Relaxed structures: Pmmn Ag3Sn(021) on P6/mmm YB2(10-11)

2 cells of Ag3Sn(021) on 7 of YB2(10-11), with [100] along [10-1-2]; the film is strained by +0.8% and −3.5% in the plane and +2.0% along its normal. The learned potential PET-MAD placed the film on the substrate, for up to three pairs of terminations. DFT then relaxed up to 6 Å on each side of the interface, with the rest of the substrate held and the rest of the film rigid, and the same atoms of each slab alone.

The interface (60 Ag, 84 B, 20 Sn and 42 Y atoms), relaxed in r2SCAN+rVV10:
206
Lattice="0 9.6013 0 -11.5352 -4.8007 0 0 0 40.32" pbc="T T F"
Y -9.887 -3.763 7.444
Y -8.239 1.038 7.444
Y -4.943 1.038 7.444
Y -1.647 1.038 7.444
Y -6.591 5.839 7.444
Y -3.295 5.839 7.444
Y 0.001 5.839 7.444
B -11.533 -1.632 7.485
B -8.237 -1.632 7.485
B -4.941 -1.632 7.485
B -9.885 3.168 7.485
B -6.589 3.168 7.485
B -3.293 3.168 7.485
B -1.645 7.969 7.485
B -9.886 -1.082 7.95
B -6.59 -1.082 7.95
B -3.295 -1.083 7.95
B -8.238 3.718 7.95
B -4.942 3.718 7.95
B -1.647 3.718 7.95
B 0.001 8.519 7.95
B -9.887 0.155 9.492
B -6.592 0.155 9.492
B -3.296 0.155 9.492
B 0 0.155 9.492
B -8.239 4.955 9.492
B -4.944 4.955 9.492
B -1.648 4.955 9.492
Y -8.24 -2.006 9.93
Y -4.944 -2.006 9.93
Y -9.888 2.795 9.93
Y -6.592 2.795 9.93
Y -3.296 2.795 9.93
Y 0 2.795 9.93
Y -1.648 7.595 9.93
B -9.888 -4.107 10.217
B -8.241 0.694 10.217
B -4.945 0.694 10.217
B -1.649 0.694 10.217
B -6.593 5.494 10.217
B -3.297 5.494 10.217
B -0.001 5.494 10.217
B -9.886 -2.981 11.797
B -11.534 1.82 11.797
B -8.238 1.82 11.797
B -4.942 1.82 11.797
B -1.647 1.82 11.797
B -6.59 6.621 11.797
B -3.295 6.621 11.797
Y -9.887 -0.29 12.17
Y -6.592 -0.29 12.17
Y -3.296 -0.29 12.17
Y -8.239 4.51 12.17
Y -4.944 4.51 12.17
Y -1.648 4.51 12.17
Y 0 9.311 12.17
B -8.239 -2.408 12.553
B -9.887 2.393 12.553
B -6.592 2.393 12.553
B -3.296 2.393 12.553
B 0 2.393 12.553
B -4.944 7.194 12.553
B -1.648 7.193 12.553
B -8.239 -1.276 14.083
B -4.944 -1.276 14.083
B -9.887 3.524 14.083
B -6.592 3.524 14.083
B -3.296 3.524 14.083
B 0 3.524 14.083
B -1.648 8.325 14.083
Y -9.887 -3.394 14.465
Y -8.239 1.407 14.465
Y -4.944 1.407 14.465
Y -1.648 1.407 14.465
Y -6.592 6.207 14.465
Y -3.296 6.207 14.465
Y 0 6.207 14.465
B -9.888 -0.711 14.836
B -6.589 -0.713 14.836
B -3.299 -0.717 14.839
B -11.534 4.082 14.835
B -8.237 4.083 14.838
B -4.946 4.087 14.837
B -1.648 4.089 14.835
B -9.889 0.411 16.39
B -6.594 0.413 16.393
B -3.3 0.408 16.382
B -0.001 0.404 16.37
B -8.239 5.205 16.377
B -4.941 5.213 16.392
B -1.647 5.213 16.39
Y -8.221 -1.674 16.702
Y -4.934 -1.672 16.72
Y -9.894 3.131 16.732
Y -6.601 3.132 16.721
Y -3.315 3.131 16.708
Y -0.005 3.12 16.722
Y -1.643 7.931 16.727
B -9.876 -3.847 17.109
B -11.533 0.936 17.134
B -8.248 0.939 17.143
B -4.96 0.941 17.139
B -1.661 0.953 17.116
B -6.579 5.744 17.13
B -3.287 5.742 17.141
B -9.867 -2.684 18.494
B -1.669 2.114 18.512
B -6.58 -2.676 18.564
B -11.533 2.097 18.581
B -8.242 2.118 18.592
B -4.958 2.116 18.579
B -3.291 6.914 18.592
B -11.528 -2.161 19.117
B -8.255 -2.151 19.113
B -6.604 2.661 19.14
B -3.282 2.65 19.119
B -4.943 7.457 19.13
Y -11.524 -4.744 19.163
Y -9.88 -0.034 19.2
Y -6.607 -0.02 19.207
Y -3.306 0.022 19.191
B -9.88 2.673 19.154
Y -8.226 4.839 19.179
Y -4.932 4.788 19.203
Y -1.642 4.771 19.202
B -1.65 7.479 19.151
Ag -8.472 2.249 21.102
Ag -2.919 7.046 21.142
Sn -11.464 2.267 21.162
Ag -5.636 2.315 21.22
Ag -5.789 7.161 21.255
Sn -11.47 -2.368 21.401
Ag -8.587 -2.325 21.371
Ag -2.82 2.466 21.377
Ag -1.382 -0.093 22.079
Ag -9.983 4.736 22.07
Ag -7.161 4.727 22.137
Ag -9.994 0.035 22.335
Ag -7.183 -0.013 22.291
Sn -4.247 -0.046 22.254
Sn -4.225 4.793 22.328
Ag -1.352 4.821 22.341
Sn -7.146 -2.445 23.923
Sn -7.233 2.389 23.878
Ag -1.425 2.374 23.925
Ag -1.389 7.224 23.922
Ag -10.038 -2.407 23.995
Ag -10.059 2.416 23.993
Ag -4.311 2.395 23.982
Ag -4.22 7.217 23.961
Ag -2.836 0.009 24.834
Ag -8.607 4.787 24.78
Ag -8.571 -0.015 24.893
Ag -5.684 -0.001 24.889
Sn -11.463 4.795 24.868
Ag -5.721 4.808 24.891
Ag -2.86 4.804 24.887
Sn -11.458 0.013 24.955
Ag -11.498 -2.396 26.621
Ag -8.638 -2.402 26.575
Ag -11.498 2.404 26.621
Ag -8.638 2.399 26.575
Ag -5.744 2.407 26.615
Sn -2.868 2.408 26.575
Ag -5.744 7.208 26.615
Sn -2.868 7.209 26.575
Ag -10.081 0.001 27.488
Sn -7.177 -0.003 27.536
Ag -4.302 0 27.495
Ag -1.407 0.007 27.536
Ag -10.081 4.801 27.488
Sn -7.177 4.798 27.536
Ag -4.302 4.801 27.495
Ag -1.407 4.808 27.536
Sn -10.068 -2.397 29.225
Sn -10.068 2.403 29.225
Ag -1.42 2.404 29.247
Ag -1.42 7.205 29.247
Ag -7.155 -2.401 29.343
Ag -7.155 2.399 29.343
Ag -4.338 2.4 29.287
Ag -4.338 7.2 29.287
Ag -11.475 0.005 30.104
Ag -5.757 -0.001 30.057
Sn -2.831 0.004 30.135
Ag -11.475 4.805 30.104
Ag -5.757 4.8 30.057
Sn -2.831 4.804 30.135
Ag -8.664 0.001 30.162
Ag -8.664 4.801 30.162
Ag -11.511 -2.392 31.908
Ag -8.672 -2.395 31.949
Ag -11.511 2.409 31.908
Ag -8.672 2.405 31.949
Ag -2.841 2.407 31.948
Ag -2.841 7.207 31.948
Sn -5.775 -2.393 32.113
Sn -5.775 2.408 32.113
Ag -7.228 0.006 32.583
Ag -4.309 0.007 32.617
Ag -1.395 0.006 32.614
Ag -7.228 4.807 32.583
Ag -4.309 4.807 32.617
Ag -1.395 4.806 32.614
Sn -10.1 0.008 32.909
Sn -10.1 4.809 32.909

The strained slab of Pmmn Ag3Sn(021) alone (60 Ag and 20 Sn atoms), relaxed in r2SCAN+rVV10:
80
Lattice="0 9.6013 0 -11.5352 -4.8007 0 0 0 25.6" pbc="T T F"
Sn -11.444 -2.381 7.001
Sn -11.444 2.419 7
Ag -8.614 -2.394 7.248
Ag -8.613 2.406 7.248
Ag -5.717 2.408 7.245
Ag -2.791 2.404 7.237
Ag -5.717 7.209 7.245
Ag -2.791 7.205 7.236
Sn -4.219 0.009 7.73
Sn -4.219 4.81 7.731
Ag -7.143 0.012 7.946
Ag -1.354 0.007 7.866
Ag -7.143 4.813 7.945
Ag -1.355 4.807 7.867
Ag -10.026 0.012 7.996
Ag -10.026 4.812 7.994
Sn -7.174 -2.391 9.724
Sn -7.174 2.41 9.724
Ag -1.36 2.413 9.671
Ag -1.359 7.213 9.67
Ag -10.058 -2.385 9.78
Ag -10.058 2.417 9.78
Ag -4.255 2.418 9.779
Ag -4.255 7.218 9.779
Ag -2.862 0.014 10.505
Ag -2.862 4.816 10.508
Sn -11.484 0.016 10.597
Ag -8.574 0.004 10.612
Ag -5.665 0.016 10.564
Sn -11.485 4.817 10.597
Ag -8.574 4.805 10.612
Ag -5.665 4.817 10.563
Ag -8.599 -2.395 12.318
Ag -8.599 2.405 12.318
Sn -2.829 2.415 12.318
Sn -2.829 7.216 12.318
Ag -11.459 -2.39 12.364
Ag -11.459 2.411 12.364
Ag -5.705 2.414 12.358
Ag -5.705 7.214 12.358
Ag -10.042 0.007 13.231
Ag -4.263 0.007 13.238
Ag -10.042 4.808 13.231
Ag -4.263 4.807 13.238
Sn -7.139 0.004 13.279
Ag -1.368 0.014 13.279
Sn -7.139 4.804 13.279
Ag -1.368 4.814 13.279
Sn -10.029 -2.391 14.968
Sn -10.029 2.41 14.968
Ag -4.3 2.406 15.03
Ag -1.381 2.411 14.99
Ag -4.3 7.207 15.03
Ag -1.381 7.211 14.99
Ag -7.117 -2.395 15.086
Ag -7.117 2.406 15.086
Ag -11.436 0.011 15.847
Ag -5.718 0.006 15.8
Ag -11.436 4.812 15.847
Ag -5.718 4.806 15.8
Ag -8.625 0.007 15.905
Sn -2.792 0.01 15.878
Ag -8.625 4.808 15.905
Sn -2.792 4.811 15.878
Ag -11.473 -2.386 17.651
Ag -8.633 -2.389 17.692
Ag -11.473 2.415 17.651
Ag -8.633 2.412 17.692
Ag -2.802 2.413 17.691
Ag -2.802 7.214 17.691
Sn -5.736 -2.386 17.857
Sn -5.736 2.414 17.857
Ag -7.189 0.012 18.326
Ag -7.189 4.813 18.326
Ag -4.27 0.013 18.36
Ag -1.357 0.012 18.357
Ag -4.27 4.814 18.36
Ag -1.357 4.813 18.357
Sn -10.062 0.015 18.652
Sn -10.062 4.816 18.652
